Relaxed structures from a DFT study of N in place of O at the 180° domain wall on (100) in polar orthorhombic (Pca21) HfO2

They can include metastable forms and reference structures, such as a clean host or a free molecule. Learned potentials proposed many of the starting structures, and made any amorphous part.

The defect with the wall at one place (Hf64NO127, charge -1), relaxed in r2SCAN+rVV10:
192
Lattice="5.0433 5.0175 0 -5.0433 5.0175 0 -0.0796 -0.0986 41.7542" pbc="T T T"
Hf 0.087 4.917 0.155
Hf 0.087 9.934 0.155
O -2.795 5.767 0.62
O 2.247 5.767 0.62
O -1.254 3.388 1.266
O -1.254 8.406 1.266
O 1.266 3.585 1.37
O 1.266 8.602 1.37
O -0.478 0.771 1.954
O -0.478 5.788 1.954
Hf -2.414 4.873 2.427
Hf 2.63 4.874 2.427
Hf 0.058 2.552 2.767
Hf 0.058 7.569 2.767
O -3.091 6.609 3.251
O 1.953 6.61 3.251
O -1.178 3.927 3.857
O 3.865 3.927 3.857
O -3.706 3.913 3.983
O 1.337 3.913 3.983
O -0.599 1.573 4.536
O -0.599 6.591 4.536
Hf -2.447 2.547 5.033
Hf -2.447 7.565 5.032
Hf 0.078 4.873 5.381
Hf 0.077 9.891 5.381
O -3.121 5.851 5.888
O 1.922 5.851 5.888
O -1.186 3.503 6.449
O -1.186 8.521 6.449
O 1.336 3.505 6.595
O 1.336 8.522 6.595
O -0.599 0.833 7.152
O -0.599 5.851 7.152
Hf -2.446 4.878 7.651
Hf 2.597 4.878 7.651
Hf 0.077 2.549 7.997
Hf 0.077 7.567 7.997
O -3.117 6.595 8.502
O 1.926 6.595 8.502
O -1.185 3.92 9.056
O 3.858 3.92 9.056
O -3.708 3.925 9.196
O 1.335 3.925 9.197
O -0.587 1.584 9.78
O -0.587 6.601 9.78
Hf -2.445 2.554 10.268
Hf -2.445 7.571 10.268
Hf 0.084 4.877 10.611
Hf 0.084 9.894 10.611
O -3.089 5.828 11.091
O 1.954 5.828 11.091
O -1.193 3.531 11.669
O -1.193 8.549 11.669
O 1.327 3.486 11.779
O 1.327 8.503 11.779
O -0.496 0.794 12.443
O -0.496 5.812 12.444
Hf -2.452 4.892 12.876
Hf 2.591 4.892 12.875
Hf 0.107 2.571 13.206
Hf 0.108 7.589 13.206
O -2.821 6.736 13.591
O 2.225 6.736 13.59
O -1.29 3.795 14.332
O 3.753 3.794 14.332
O -3.813 4.132 14.334
O 1.231 4.132 14.334
O 0.237 1.717 15.075
O 0.24 6.734 15.074
Hf 2.359 2.571 15.482
Hf 2.36 7.588 15.482
Hf -0.129 4.893 15.813
Hf 4.915 4.892 15.814
O -2.083 5.81 16.219
O 2.96 5.809 16.219
O 1.135 3.484 16.889
O 1.135 8.502 16.889
O -1.389 3.534 16.996
O -1.388 8.551 16.996
O 0.509 0.814 17.571
O 0.509 5.831 17.571
Hf -2.665 4.877 18.078
Hf 2.379 4.877 18.078
Hf -0.137 2.554 18.421
Hf -0.137 7.572 18.421
O -1.996 6.606 18.882
O 3.048 6.605 18.882
O -3.919 3.932 19.471
O 1.124 3.932 19.471
O -1.398 3.919 19.613
O 3.645 3.919 19.613
O 0.538 1.581 20.157
O 0.538 6.598 20.157
Hf 2.382 2.558 20.694
Hf 2.382 7.574 20.694
Hf -0.137 4.886 21.037
Hf 4.905 4.888 21.038
O -1.98 5.861 21.512
O 3.06 5.86 21.513
O 1.122 3.51 22.073
O 1.121 8.528 22.07
O -1.4 3.52 22.229
O -1.4 8.539 22.229
O 0.545 0.851 22.763
O 0.545 5.866 22.763
Hf -2.661 4.885 23.312
Hf 2.381 4.883 23.317
Hf -0.138 2.556 23.657
Hf -0.142 7.569 23.653
O -1.981 6.598 24.129
O 3.068 6.594 24.133
O -3.926 3.928 24.673
O 1.117 3.931 24.685
O -1.403 3.922 24.847
O 3.64 3.917 24.849
O 0.55 1.573 25.373
O 0.548 6.587 25.372
Hf -2.665 2.56 25.928
Hf 2.381 2.552 25.938
Hf -0.154 4.902 26.285
Hf 4.897 4.894 26.267
O -1.97 5.872 26.745
O 3.06 5.866 26.749
O 1.111 3.517 27.299
O 1.106 8.538 27.267
O -1.412 3.507 27.471
O -1.409 8.549 27.475
O 0.542 0.869 27.978
O 0.562 5.879 28
Hf 2.368 4.885 28.54
Hf -2.7 4.846 28.581
Hf -0.145 2.543 28.879
Hf -0.139 7.596 28.905
O -2.003 6.573 29.396
O 3.086 6.569 29.383
N -3.94 3.91 29.945
O 1.116 3.906 29.919
O -1.37 3.909 30.089
O 3.589 3.905 30.099
O 0.534 6.529 30.631
O 0.509 1.59 30.651
Hf 2.364 2.518 31.134
Hf -2.697 2.577 31.108
Hf -0.125 9.854 31.446
Hf -0.139 4.855 31.487
O -1.982 5.837 32.014
O 3.022 5.837 32.002
O 1.119 3.494 32.554
O 1.118 8.488 32.602
O -1.406 3.49 32.713
O -1.4 8.495 32.701
O 0.548 0.823 33.255
O 0.519 5.829 33.281
Hf -2.664 4.863 33.746
Hf 2.388 4.879 33.717
Hf -0.141 2.531 34.081
Hf -0.141 7.556 34.092
O -1.986 6.573 34.632
O 3.064 6.575 34.634
O -3.92 3.909 35.187
O 1.122 3.9 35.166
O -1.399 3.913 35.322
O 3.645 3.916 35.316
O 0.534 1.562 35.886
O 0.54 6.582 35.893
Hf 2.379 2.54 36.349
Hf -2.66 2.537 36.357
Hf -0.134 4.861 36.698
Hf -0.135 9.879 36.703
O -1.98 5.844 37.241
O 3.063 5.843 37.245
O 1.124 3.504 37.788
O 1.124 8.52 37.794
O -1.403 3.482 37.912
O -1.404 8.499 37.911
O 0.512 0.802 38.526
O 0.51 5.818 38.527
Hf -2.639 4.865 38.966
Hf 2.402 4.863 38.967
Hf -0.163 2.541 39.309
Hf -0.163 7.558 39.308
O -2.093 6.637 39.824
O 2.95 6.636 39.824
O -3.85 3.837 40.402
O 1.192 3.836 40.402
O -1.332 4.021 40.508
O 3.711 4.021 40.508
O 0.231 1.654 41.153
O 0.232 6.672 41.153
Hf -2.668 2.503 41.578
Hf 2.375 2.502 41.579

The defect with the wall at one place (Hf64NO127, charge -1), relaxed in r2SCAN+rVV10:
192
Lattice="5.0433 5.0175 0 -5.0433 5.0175 0 -0.0796 -0.0986 41.7542" pbc="T T T"
Hf 0.095 4.918 0.171
Hf 0.095 9.935 0.171
O -2.804 5.765 0.602
O 2.239 5.766 0.602
O -1.243 3.396 1.247
O -1.243 8.414 1.247
O 1.276 3.583 1.354
O 1.276 8.6 1.353
O -0.481 0.779 1.932
O -0.481 5.797 1.932
Hf -2.411 4.874 2.442
Hf 2.633 4.874 2.442
Hf 0.066 2.552 2.783
Hf 0.066 7.57 2.783
O -3.087 6.613 3.228
O 1.956 6.612 3.228
O -1.171 3.931 3.842
O 3.872 3.931 3.842
O -3.699 3.911 3.966
O 1.345 3.91 3.966
O -0.595 1.57 4.511
O -0.595 6.587 4.512
Hf -2.441 2.548 5.049
Hf -2.44 7.566 5.049
Hf 0.087 4.875 5.396
Hf 0.085 9.894 5.397
O -3.115 5.849 5.867
O 1.931 5.847 5.866
O -1.175 3.497 6.434
O -1.177 8.514 6.433
O 1.346 3.508 6.584
O 1.345 8.524 6.578
O -0.596 0.836 7.124
O -0.596 5.852 7.121
Hf -2.435 4.869 7.666
Hf 2.606 4.869 7.672
Hf 0.089 2.544 8.016
Hf 0.085 7.558 8.008
O -3.112 6.584 8.488
O 1.926 6.586 8.481
O -1.175 3.918 9.046
O 3.87 3.915 9.041
O -3.696 3.915 9.182
O 1.348 3.906 9.202
O -0.591 1.559 9.734
O -0.597 6.579 9.732
Hf -2.433 2.545 10.276
Hf -2.434 7.555 10.288
Hf 0.092 9.887 10.621
Hf 0.083 4.887 10.651
O -3.123 5.847 11.114
O 1.949 5.836 11.089
O -1.173 3.485 11.665
O -1.167 8.516 11.653
O 1.351 3.5 11.815
O 1.351 8.494 11.767
O -0.592 0.827 12.353
O -0.553 5.844 12.365
Hf -2.449 4.843 12.922
Hf 2.609 4.861 12.882
Hf 0.105 2.524 13.234
Hf 0.124 7.601 13.26
O 1.936 6.537 13.737
O -3.082 6.614 13.717
O -1.119 3.911 14.269
O 3.84 3.915 14.278
N -3.677 3.917 14.423
O 1.354 3.913 14.45
O -0.57 1.561 14.971
O -0.615 6.575 14.986
Hf -2.435 2.586 15.462
Hf -2.428 7.568 15.489
Hf -4.917 4.852 15.787
Hf 0.102 4.891 15.829
O -3.115 5.893 16.39
O 1.908 5.886 16.368
O -1.165 3.538 16.893
O -1.162 8.531 16.897
O 1.359 3.523 17.069
O 1.363 8.544 17.101
O -0.602 0.861 17.625
O -0.59 5.873 17.62
Hf -2.427 4.901 18.101
Hf 2.625 4.91 18.082
Hf 0.09 2.56 18.431
Hf 0.091 7.586 18.441
O -3.121 6.599 18.994
O 1.924 6.596 18.994
O -1.17 3.924 19.52
O 3.873 3.929 19.522
O -3.691 3.938 19.692
O 1.353 3.94 19.68
O -0.588 1.59 20.245
O -0.594 6.603 20.242
Hf -2.431 2.559 20.714
Hf -2.435 7.582 20.711
Hf -4.953 4.892 21.057
Hf 0.092 4.889 21.052
O -3.111 5.871 21.601
O 1.933 5.868 21.6
O -1.173 3.529 22.14
O -1.173 8.546 22.14
O 1.347 3.514 22.284
O 1.348 8.532 22.287
O -0.578 0.841 22.876
O -0.576 5.858 22.874
Hf -2.433 4.893 23.328
Hf 2.609 4.891 23.33
Hf 0.093 2.569 23.672
Hf 0.093 7.586 23.671
O -3.083 6.63 24.186
O 1.961 6.629 24.185
O -1.184 3.909 24.759
O 3.859 3.909 24.76
O -3.706 3.959 24.867
O 1.336 3.96 24.866
O -0.489 1.633 25.538
O -0.488 6.652 25.538
Hf -2.444 2.548 25.937
Hf -2.443 7.567 25.938
Hf -4.933 4.871 26.268
Hf 0.108 4.871 26.268
O -2.806 5.724 26.682
O 2.232 5.724 26.682
O 1.239 3.307 27.421
O -1.282 3.644 27.425
O 1.24 8.324 27.421
O -1.282 8.664 27.425
O 0.251 0.701 28.166
O 0.246 5.719 28.166
Hf -2.681 4.865 28.545
Hf 2.36 4.866 28.544
Hf -0.12 2.545 28.875
Hf -0.121 7.564 28.875
O -2.077 6.642 29.314
O 2.967 6.641 29.314
O -3.9 3.949 29.976
O 1.143 3.948 29.976
O -1.38 3.904 30.087
O 3.663 3.904 30.087
O 0.515 1.607 30.666
O 0.515 6.624 30.665
Hf -2.657 2.555 31.139
Hf 2.387 2.555 31.14
Hf -0.128 4.88 31.483
Hf 4.916 4.879 31.483
O -1.987 5.849 31.977
O 3.056 5.849 31.977
O 1.135 3.507 32.559
O 1.135 8.524 32.559
O -1.388 3.511 32.699
O -1.388 8.529 32.699
O 0.544 0.835 33.255
O 0.544 5.852 33.255
Hf -2.65 4.88 33.754
Hf 2.393 4.88 33.754
Hf -0.127 2.552 34.099
Hf -0.127 7.57 34.099
O -1.974 6.595 34.605
O 3.069 6.595 34.605
O -3.909 3.922 35.161
O 1.135 3.922 35.161
O -1.387 3.925 35.307
O 3.656 3.925 35.307
O 0.547 1.576 35.868
O 0.547 6.594 35.868
Hf -2.65 2.552 36.369
Hf 2.393 2.552 36.369
Hf -0.126 4.879 36.718
Hf 4.917 4.879 36.718
O -1.975 5.852 37.22
O 3.069 5.852 37.22
O 1.133 3.512 37.772
O 1.133 8.529 37.772
O -1.395 3.496 37.897
O -1.395 8.514 37.897
O 0.518 0.813 38.506
O 0.518 5.831 38.506
Hf -2.632 4.87 38.983
Hf 2.412 4.87 38.983
Hf -0.159 2.55 39.323
Hf -0.159 7.567 39.323
O -2.093 6.65 39.802
O 2.95 6.65 39.802
O -3.84 3.837 40.385
O 1.203 3.837 40.385
O -1.32 4.033 40.489
O 3.723 4.033 40.489
O 0.224 1.654 41.135
O 0.224 6.672 41.135
Hf -2.661 2.503 41.595
Hf 2.382 2.502 41.595

The defect with the wall at one place (Hf64NO127, charge -1), relaxed in r2SCAN+rVV10:
192
Lattice="5.0433 5.0175 0 -5.0433 5.0175 0 -0.0796 -0.0986 41.7542" pbc="T T T"
Hf 0.083 4.921 0.167
Hf 0.084 9.939 0.167
O -2.809 5.771 0.608
O 2.235 5.771 0.608
O -1.255 3.4 1.254
O -1.255 8.417 1.254
O 1.264 3.589 1.359
O 1.264 8.606 1.359
O -0.488 0.783 1.94
O -0.488 5.8 1.94
Hf -2.421 4.882 2.438
Hf 2.622 4.882 2.438
Hf 0.054 2.559 2.779
Hf 0.054 7.577 2.778
O -3.096 6.62 3.236
O 1.947 6.621 3.236
O -1.184 3.939 3.848
O 3.86 3.939 3.848
O -3.712 3.92 3.972
O 1.332 3.92 3.972
O -0.605 1.581 4.521
O -0.605 6.599 4.521
Hf -2.453 2.559 5.044
Hf -2.453 7.576 5.044
Hf 0.072 4.885 5.392
Hf 0.073 9.902 5.392
O -3.125 5.859 5.872
O 1.918 5.859 5.872
O -1.191 3.511 6.439
O -1.191 8.528 6.439
O 1.33 3.517 6.584
O 1.33 8.534 6.584
O -0.604 0.845 7.137
O -0.604 5.863 7.137
Hf -2.452 4.886 7.662
Hf 2.592 4.886 7.662
Hf 0.073 2.557 8.008
Hf 0.073 7.575 8.008
O -3.12 6.608 8.487
O 1.923 6.607 8.487
O -1.189 3.932 9.046
O 3.854 3.932 9.047
O -3.713 3.933 9.187
O 1.33 3.932 9.187
O -0.59 1.592 9.765
O -0.591 6.61 9.765
Hf -2.45 2.565 10.279
Hf -2.45 7.583 10.279
Hf 0.081 4.89 10.622
Hf 0.08 9.908 10.624
O -3.09 5.836 11.077
O 1.954 5.835 11.078
O -1.197 3.541 11.658
O -1.197 8.558 11.66
O 1.322 3.498 11.77
O 1.323 8.514 11.768
O -0.497 0.807 12.43
O -0.497 5.824 12.428
Hf -2.456 4.902 12.887
Hf 2.585 4.898 12.89
Hf 0.108 2.585 13.218
Hf 0.108 7.599 13.216
O 2.222 6.746 13.576
O -2.822 6.75 13.575
O -1.295 3.802 14.325
O 3.748 3.799 14.326
O -3.82 4.142 14.315
O 1.222 4.144 14.327
O 0.239 1.721 15.062
O 0.24 6.737 15.062
Hf 2.357 2.568 15.496
Hf 2.358 7.596 15.488
Hf -0.144 4.909 15.836
Hf 4.909 4.9 15.819
O -2.08 5.814 16.196
O 2.959 5.815 16.209
O 1.126 3.489 16.884
O 1.12 8.511 16.853
O -1.398 3.522 17.003
O -1.396 8.561 17.002
O 0.505 0.835 17.551
O 0.527 5.846 17.569
Hf -2.703 4.839 18.123
Hf 2.364 4.878 18.077
Hf -0.141 2.546 18.421
Hf -0.133 7.601 18.447
O -2.019 6.585 18.908
O 3.066 6.58 18.894
N -3.933 3.913 19.498
O 1.122 3.912 19.473
O -1.366 3.907 19.626
O 3.595 3.904 19.632
O 0.503 1.594 20.195
O 0.524 6.537 20.177
Hf 2.348 7.593 20.646
Hf 2.366 2.518 20.669
Hf -0.135 4.853 21.026
Hf -0.121 9.852 20.987
O -1.984 5.834 21.546
O 3.019 5.832 21.534
O 1.123 3.488 22.095
O 1.123 8.483 22.143
O -1.397 8.494 22.239
O -1.403 3.49 22.252
O 0.55 0.819 22.793
O 0.521 5.824 22.819
Hf -2.663 4.861 23.284
Hf 2.388 4.877 23.255
Hf -0.137 2.529 23.618
Hf -0.138 7.553 23.63
O -1.981 6.567 24.171
O 3.068 6.569 24.172
O -3.918 3.908 24.725
O 1.124 3.899 24.704
O -1.398 3.904 24.867
O 3.646 3.907 24.861
O 0.541 1.558 25.416
O 0.547 6.578 25.422
Hf 2.382 2.535 25.89
Hf 2.386 7.55 25.898
Hf -0.133 4.861 26.234
Hf -0.135 9.879 26.24
O -1.973 5.848 26.783
O 3.07 5.846 26.786
O 1.125 3.499 27.321
O 1.126 8.515 27.328
O -1.396 3.494 27.48
O -1.398 8.511 27.479
O 0.548 0.826 28.029
O 0.547 5.841 28.03
Hf -2.656 4.871 28.512
Hf 2.386 4.869 28.514
Hf -0.133 2.538 28.855
Hf -0.133 7.555 28.855
O -1.971 6.575 29.398
O 3.072 6.574 29.398
O -3.917 3.906 29.936
O 1.126 3.905 29.935
O -1.395 3.91 30.093
O 3.648 3.91 30.093
O 0.549 1.561 30.642
O 0.55 6.579 30.642
Hf -2.656 2.538 31.131
Hf 2.388 2.537 31.132
Hf -0.133 4.868 31.474
Hf -0.132 9.886 31.474
O -1.971 5.85 32.01
O 3.072 5.85 32.009
O 1.127 3.503 32.548
O 1.127 8.52 32.549
O -1.395 3.498 32.705
O -1.395 8.515 32.705
O 0.548 0.831 33.255
O 0.548 5.848 33.256
Hf -2.655 4.873 33.749
Hf 2.389 4.873 33.749
Hf -0.135 2.542 34.093
Hf -0.135 7.56 34.093
O -1.975 6.583 34.62
O 3.068 6.583 34.62
O -3.918 3.91 35.161
O 1.126 3.91 35.161
O -1.395 3.918 35.313
O 3.648 3.918 35.313
O 0.543 1.567 35.875
O 0.543 6.585 35.875
Hf -2.658 2.546 36.365
Hf 2.385 2.546 36.365
Hf -0.134 4.872 36.712
Hf 4.909 4.872 36.712
O -1.98 5.849 37.23
O 3.063 5.849 37.23
O 1.124 3.51 37.777
O 1.124 8.528 37.777
O -1.404 3.491 37.904
O -1.404 8.509 37.904
O 0.51 0.81 38.513
O 0.51 5.828 38.513
Hf -2.641 4.87 38.979
Hf 2.403 4.87 38.979
Hf -0.167 2.548 39.319
Hf -0.167 7.565 39.319
O -2.101 6.648 39.81
O 2.942 6.648 39.81
O -3.851 3.84 40.391
O 1.192 3.84 40.391
O -1.332 4.031 40.496
O 3.712 4.031 40.496
O 0.219 1.658 41.142
O 0.218 6.675 41.142
Hf -2.671 2.507 41.59
Hf 2.372 2.507 41.59

The defect with the wall at one place (Hf64NO127, charge -1), relaxed in r2SCAN+rVV10:
192
Lattice="5.0433 5.0175 0 -5.0433 5.0175 0 -0.0796 -0.0986 41.7542" pbc="T T T"
Hf 0.083 4.919 0.166
Hf 0.084 9.937 0.166
O -2.81 5.768 0.608
O 2.233 5.767 0.608
O -1.256 3.395 1.254
O -1.256 8.413 1.254
O 1.263 3.586 1.359
O 1.263 8.603 1.359
O -0.489 0.778 1.939
O -0.489 5.796 1.939
Hf -2.422 4.877 2.437
Hf 2.621 4.877 2.437
Hf 0.053 2.555 2.777
Hf 0.052 7.573 2.777
O -3.099 6.615 3.236
O 1.945 6.615 3.235
O -1.184 3.934 3.847
O 3.859 3.934 3.847
O -3.712 3.914 3.972
O 1.331 3.914 3.972
O -0.608 1.575 4.519
O -0.608 6.592 4.519
Hf -2.454 2.552 5.043
Hf -2.454 7.57 5.044
Hf 0.071 4.879 5.391
Hf 0.071 9.896 5.391
O -3.129 5.854 5.873
O 1.915 5.854 5.873
O -1.192 3.504 6.438
O -1.192 8.521 6.438
O 1.33 3.512 6.587
O 1.33 8.529 6.586
O -0.611 0.84 7.13
O -0.61 5.858 7.13
Hf -2.453 4.879 7.663
Hf 2.591 4.879 7.663
Hf 0.069 2.549 8.007
Hf 0.069 7.567 8.007
O -3.129 6.595 8.49
O 1.913 6.594 8.49
O -1.191 3.925 9.046
O 3.852 3.924 9.047
O -3.714 3.921 9.195
O 1.329 3.92 9.197
O -0.608 1.573 9.745
O -0.608 6.591 9.746
Hf -2.454 2.553 10.28
Hf -2.454 7.571 10.28
Hf 0.075 4.883 10.625
Hf 0.072 9.899 10.625
O 1.923 5.849 11.1
O -3.124 5.85 11.098
O -1.189 3.51 11.657
O -1.19 8.527 11.658
O 1.332 3.511 11.802
O 1.328 8.523 11.796
O -0.593 0.834 12.374
O -0.59 5.851 12.375
Hf -2.451 4.878 12.894
Hf 2.595 4.875 12.9
Hf 0.082 2.553 13.241
Hf 0.079 7.569 13.241
O -3.083 6.629 13.685
O 1.949 6.623 13.69
O -1.197 3.908 14.273
O 3.846 3.9 14.274
O 1.321 3.946 14.393
O -3.722 3.95 14.371
O -0.496 1.621 15.028
O -0.502 6.629 15.047
Hf -2.453 2.549 15.494
Hf -2.458 7.549 15.511
Hf -4.939 4.863 15.832
Hf 0.112 4.865 15.848
O -2.855 5.719 16.198
O 2.241 5.715 16.187
O 1.229 3.305 16.949
O -1.289 3.63 16.944
O 1.22 8.318 16.907
O -1.296 8.649 16.947
O 0.189 0.72 17.666
O 0.277 5.726 17.694
Hf -2.702 4.833 18.135
Hf 2.354 4.875 18.099
Hf -0.133 2.541 18.436
Hf -0.113 7.598 18.456
O 2.963 6.64 18.844
O -2.102 6.626 18.86
N -3.92 3.94 19.523
O 1.137 3.94 19.51
O -1.357 3.905 19.616
O 3.611 3.898 19.62
O 0.474 1.624 20.218
O 0.486 6.578 20.214
Hf 2.365 2.531 20.671
Hf 2.345 7.61 20.654
Hf -0.133 4.861 21.029
Hf -0.121 9.857 20.991
O -2.001 5.833 21.532
O 3.003 5.829 21.516
O 1.126 3.491 22.108
O -1.395 8.501 22.237
O 1.125 8.489 22.157
O -1.401 3.501 22.25
O 0.542 0.822 22.802
O 0.514 5.826 22.828
Hf -2.665 4.869 23.285
Hf 2.387 4.883 23.255
Hf -0.135 2.538 23.622
Hf -0.137 7.561 23.633
O -1.985 6.578 24.168
O 3.063 6.58 24.167
O -3.916 3.918 24.73
O 1.127 3.909 24.71
O -1.397 3.912 24.867
O 3.648 3.916 24.86
O 0.539 1.569 25.42
O 0.544 6.588 25.426
Hf -2.657 2.54 25.898
Hf 2.383 2.543 25.892
Hf -0.132 4.868 26.236
Hf -0.134 9.886 26.241
O -1.974 5.854 26.784
O 3.069 5.852 26.786
O 1.126 3.504 27.324
O 1.127 8.52 27.33
O -1.396 3.5 27.48
O -1.397 8.517 27.479
O 0.547 0.831 28.031
O 0.546 5.846 28.032
Hf -2.655 4.876 28.513
Hf 2.386 4.875 28.514
Hf -0.133 2.544 28.856
Hf -0.132 7.561 28.856
O -1.972 6.58 29.399
O 3.072 6.579 29.398
O -3.917 3.911 29.938
O 1.127 3.91 29.937
O -1.395 3.915 30.093
O 3.647 3.916 30.093
O 0.548 1.567 30.643
O 0.549 6.584 30.643
Hf -2.655 2.542 31.132
Hf 2.388 2.541 31.132
Hf -0.133 4.872 31.474
Hf 4.911 4.872 31.474
O -1.971 5.853 32.01
O 3.072 5.853 32.01
O 1.126 3.506 32.549
O 1.126 8.523 32.55
O -1.395 3.501 32.705
O -1.396 8.518 32.705
O 0.547 0.833 33.257
O 0.547 5.851 33.257
Hf 2.388 4.875 33.75
Hf -2.655 4.875 33.75
Hf -0.135 2.544 34.093
Hf -0.135 7.562 34.093
O -1.975 6.584 34.621
O 3.068 6.584 34.621
O -3.918 3.912 35.162
O 1.125 3.912 35.162
O -1.396 3.92 35.313
O 3.647 3.92 35.313
O 0.542 1.569 35.875
O 0.542 6.586 35.875
Hf -2.659 2.546 36.365
Hf 2.384 2.546 36.365
Hf -0.135 4.873 36.712
Hf 4.908 4.873 36.712
O -1.981 5.849 37.231
O 3.062 5.849 37.231
O 1.123 3.51 37.777
O 1.123 8.527 37.777
O -1.405 3.491 37.904
O -1.405 8.509 37.904
O 0.509 0.81 38.513
O 0.509 5.827 38.513
Hf -2.642 4.869 38.979
Hf 2.402 4.869 38.979
Hf -0.168 2.547 39.319
Hf -0.168 7.564 39.319
O -2.101 6.647 39.81
O 2.942 6.647 39.81
O -3.852 3.837 40.391
O 1.191 3.837 40.391
O -1.332 4.03 40.496
O 3.711 4.03 40.496
O 0.218 1.656 41.142
O 0.218 6.673 41.142
Hf -2.672 2.504 41.59
Hf 2.371 2.504 41.59

The defect with the wall at one place (Hf64NO127, charge -1), relaxed in r2SCAN+rVV10:
192
Lattice="5.0433 5.0175 0 -5.0433 5.0175 0 -0.0796 -0.0986 41.7542" pbc="T T T"
Hf 0.082 4.919 0.167
Hf 0.082 9.937 0.167
O -2.812 5.767 0.609
O 2.231 5.767 0.609
O -1.258 3.395 1.255
O -1.258 8.412 1.255
O 1.262 3.585 1.361
O 1.261 8.602 1.361
O -0.492 0.778 1.94
O -0.492 5.795 1.94
Hf -2.424 4.876 2.438
Hf 2.619 4.876 2.438
Hf 0.051 2.554 2.779
Hf 0.05 7.572 2.779
O -3.101 6.613 3.237
O 1.942 6.613 3.237
O -1.187 3.932 3.848
O 3.856 3.932 3.848
O -3.715 3.913 3.974
O 1.328 3.913 3.974
O -0.611 1.573 4.52
O -0.611 6.591 4.52
Hf -2.457 2.55 5.045
Hf -2.457 7.568 5.045
Hf 0.068 4.877 5.393
Hf 0.068 9.895 5.393
O -3.133 5.853 5.876
O 1.91 5.853 5.875
O -1.196 3.502 6.439
O -1.196 8.519 6.439
O 1.326 3.51 6.59
O 1.326 8.528 6.589
O -0.616 0.838 7.131
O -0.616 5.856 7.131
Hf -2.457 4.876 7.665
Hf 2.587 4.876 7.665
Hf 0.064 2.546 8.008
Hf 0.064 7.564 8.009
O -3.137 6.589 8.494
O 1.905 6.589 8.494
O -1.196 3.921 9.048
O 3.846 3.921 9.049
O -3.719 3.916 9.2
O 1.325 3.915 9.201
O -0.618 1.568 9.742
O -0.619 6.586 9.743
Hf -2.46 2.549 10.283
Hf -2.459 7.567 10.283
Hf 0.065 4.88 10.626
Hf 0.064 9.898 10.628
O -3.137 5.852 11.107
O 1.908 5.85 11.106
O -1.196 3.505 11.661
O -1.197 8.522 11.661
O 1.324 3.508 11.812
O 1.324 8.523 11.807
O -0.614 0.84 12.361
O -0.613 5.856 12.359
Hf -2.458 4.873 12.898
Hf 2.582 4.873 12.903
Hf 0.07 2.549 13.249
Hf 0.067 7.563 13.243
O -3.123 6.597 13.715
O 1.913 6.597 13.712
O -1.197 3.919 14.278
O 3.848 3.918 14.274
O -3.72 3.925 14.402
O 1.323 3.918 14.421
O -0.591 1.575 14.988
O -0.6 6.596 14.988
Hf -2.453 2.551 15.507
Hf -2.457 7.564 15.517
Hf -4.966 4.873 15.852
Hf 0.069 4.89 15.885
O -3.108 5.824 16.313
O 1.967 5.809 16.294
O -1.203 3.509 16.901
O -1.204 8.545 16.895
O 1.313 3.475 17.005
O 1.316 8.474 16.961
O -0.51 0.789 17.654
O -0.459 5.808 17.666
Hf -2.483 4.86 18.137
Hf 2.574 4.883 18.106
Hf 0.106 2.551 18.443
Hf 0.111 7.642 18.471
O -2.827 6.74 18.81
O 2.25 6.705 18.828
O -1.254 3.793 19.564
O 3.709 3.794 19.575
N -3.816 4.117 19.57
O 1.227 4.118 19.57
O 0.236 1.721 20.328
O 0.206 6.704 20.312
Hf -2.699 2.622 20.669
Hf 2.348 2.551 20.697
Hf -0.12 4.882 21.033
Hf -0.105 9.876 21.003
O -2.08 5.806 21.483
O 2.914 5.806 21.474
O 1.141 3.474 22.134
O -1.385 3.526 22.244
O -1.386 8.526 22.238
O 1.139 8.473 22.178
O 0.519 0.805 22.826
O 0.487 5.807 22.844
Hf -2.666 4.871 23.287
Hf 2.385 4.888 23.256
Hf -0.132 2.545 23.623
Hf -0.136 7.567 23.632
O -1.997 6.591 24.152
O 3.054 6.594 24.151
O -3.913 3.924 24.737
O 1.13 3.917 24.718
O -1.394 3.916 24.865
O 3.651 3.918 24.861
O 0.534 1.577 25.424
O 0.541 6.595 25.427
Hf -2.656 2.544 25.897
Hf 2.384 2.548 25.891
Hf -0.128 4.871 26.236
Hf -0.131 9.889 26.241
O -1.975 5.855 26.778
O 3.067 5.854 26.78
O 1.13 3.506 27.326
O 1.13 8.522 27.331
O -1.393 3.503 27.478
O -1.394 8.521 27.479
O 0.548 0.833 28.032
O 0.547 5.848 28.032
Hf -2.653 4.879 28.511
Hf 2.389 4.878 28.513
Hf -0.13 2.547 28.856
Hf -0.13 7.564 28.856
O -1.97 6.583 29.397
O 3.074 6.583 29.396
O -3.913 3.915 29.938
O 1.13 3.913 29.937
O -1.393 3.918 30.092
O 3.65 3.918 30.093
O 0.55 1.57 30.643
O 0.551 6.587 30.643
Hf -2.653 2.544 31.131
Hf 2.39 2.544 31.131
Hf -0.131 4.875 31.474
Hf 4.913 4.875 31.474
O -1.97 5.855 32.01
O 3.073 5.856 32.01
O 1.128 3.508 32.549
O 1.128 8.525 32.55
O -1.393 3.503 32.704
O -1.393 8.521 32.705
O 0.549 0.836 33.256
O 0.549 5.853 33.256
Hf -2.653 4.877 33.749
Hf 2.39 4.877 33.749
Hf -0.134 2.546 34.093
Hf -0.134 7.564 34.093
O -1.974 6.586 34.62
O 3.069 6.586 34.62
O -3.917 3.914 35.162
O 1.127 3.913 35.162
O -1.395 3.921 35.313
O 3.648 3.922 35.313
O 0.543 1.57 35.875
O 0.543 6.587 35.875
Hf -2.658 2.547 36.365
Hf 2.385 2.547 36.365
Hf -0.134 4.874 36.712
Hf 4.909 4.874 36.712
O -1.98 5.85 37.231
O 3.063 5.85 37.231
O 1.124 3.511 37.777
O 1.123 8.528 37.777
O -1.404 3.492 37.904
O -1.404 8.51 37.904
O 0.51 0.811 38.514
O 0.51 5.828 38.514
Hf -2.642 4.869 38.979
Hf 2.402 4.869 38.979
Hf -0.168 2.547 39.319
Hf -0.168 7.565 39.319
O -2.101 6.647 39.811
O 2.942 6.647 39.811
O -3.853 3.838 40.391
O 1.191 3.838 40.391
O -1.333 4.03 40.497
O 3.71 4.03 40.497
O 0.218 1.656 41.142
O 0.218 6.673 41.142
Hf -2.674 2.504 41.59
Hf 2.369 2.504 41.591
